Relaxed surfaces of Dy2CF2 (P-3m1)

Miller indices refer to the conventional cell with roughly a = 3.7 Å, c = 6.3 Å. A slab's termination, or an adsorbate's site, needn't be the most stable one. Unless it was free, the lattice is the bulk crystal's, which may come from another functional.

A (0001) slab (2 C, 4 Dy and 4 F atoms), relaxed in r2SCAN:
10
Lattice="3.6578 0 0 -1.8289 3.1677 0 0 0 26.505" pbc="T T F"
F 0 2.112 7.656
Dy 1.829 1.056 8.758
C 0 0 10.114
Dy 0 2.112 11.462
F 1.829 1.056 12.55
F 0 2.112 13.955
Dy 1.829 1.056 15.043
C 0 0 16.391
Dy 0 2.112 17.747
F 1.829 1.056 18.849

A (01-11) slab (6 C, 12 Dy and 12 F atoms), relaxed in r2SCAN:
30
Lattice="3.6578 0 0 -1.8289 7.0407 0 0 0 31.0627" pbc="T T F"
F 1.829 3.971 7.56
Dy 0 5.359 8.247
C 1.829 6.979 8.611
Dy 1.829 1.645 8.789
F 0 3.117 9.218
F 0 5.286 10.489
Dy 1.829 6.779 10.972
C 1.829 1.435 11.277
Dy 0 3.096 11.617
F 1.829 4.556 12.081
F 1.829 6.768 13.351
Dy 1.829 1.175 13.784
C 0 2.852 14.114
Dy 1.829 4.534 14.452
F 0 5.975 14.914
F 1.829 1.152 16.149
Dy 0 2.592 16.611
C 1.829 4.274 16.949
Dy 0 5.951 17.279
F 0 0.358 17.712
F 0 2.57 18.982
Dy 1.829 4.03 19.446
C 0 5.692 19.785
Dy 0 0.347 20.09
F 1.829 1.84 20.574
F 1.829 4.009 21.845
Dy 0 5.482 22.274
C 0 0.147 22.451
Dy 1.829 1.767 22.815
F 0 3.155 23.503

A (01-13) slab (6 C, 12 Dy and 12 F atoms), relaxed in r2SCAN:
30
Lattice="3.6578 0 0 -1.8289 11.3951 0 0 0 25.8166" pbc="T T F"
F 0 3.125 7.691
Dy 1.829 1.641 8.147
C 0 0.084 8.745
Dy 0 9.876 9.188
F 1.829 8.42 9.264
F 1.829 5.64 9.379
Dy 0 4.257 9.759
C 1.829 2.632 10.339
Dy 0 1.022 10.908
F 0 8.368 11.123
F 0 10.871 11.185
Dy 1.829 6.897 11.421
C 0 5.292 12.034
Dy 1.829 3.695 12.588
F 0 2.204 12.933
F 1.829 11.005 12.883
Dy 0 9.514 13.229
C 1.829 7.917 13.783
Dy 0 6.312 14.395
F 1.829 2.339 14.631
F 1.829 4.841 14.694
Dy 0 0.792 14.908
C 0 10.577 15.477
Dy 1.829 8.953 16.058
F 0 7.569 16.438
Dy 1.829 3.333 16.628
F 0 4.789 16.552
C 0 1.73 17.072
Dy 1.829 0.173 17.669
F 1.829 10.084 18.126

A (01-12) slab (6 C, 12 Dy and 12 F atoms), relaxed in r2SCAN:
30
Lattice="3.6578 0 0 0 8.9261 0 0 0 26.9837" pbc="T T F"
F 0 3.05 7.572
Dy 1.829 1.617 7.805
F 0 5.768 8.069
C 0 8.881 8.156
Dy 1.829 7.267 8.297
Dy 0 3.975 9.8
F 1.829 5.481 9.879
C 1.829 2.273 10.111
Dy 0 0.554 10.433
F 1.829 7.927 10.456
Dy 1.829 6.202 12.175
F 0 7.754 12.186
C 0 4.531 12.336
Dy 1.829 2.837 12.54
F 0 1.35 12.642
F 1.829 0.965 14.342
Dy 0 8.405 14.444
C 1.829 6.711 14.648
F 1.829 3.488 14.798
Dy 0 5.04 14.809
F 0 3.315 16.527
Dy 1.829 1.762 16.551
C 0 0.043 16.872
F 0 5.761 17.104
Dy 1.829 7.267 17.184
Dy 0 3.975 18.686
C 1.829 2.361 18.828
F 1.829 5.474 18.915
Dy 0 0.699 19.179
F 1.829 8.192 19.411
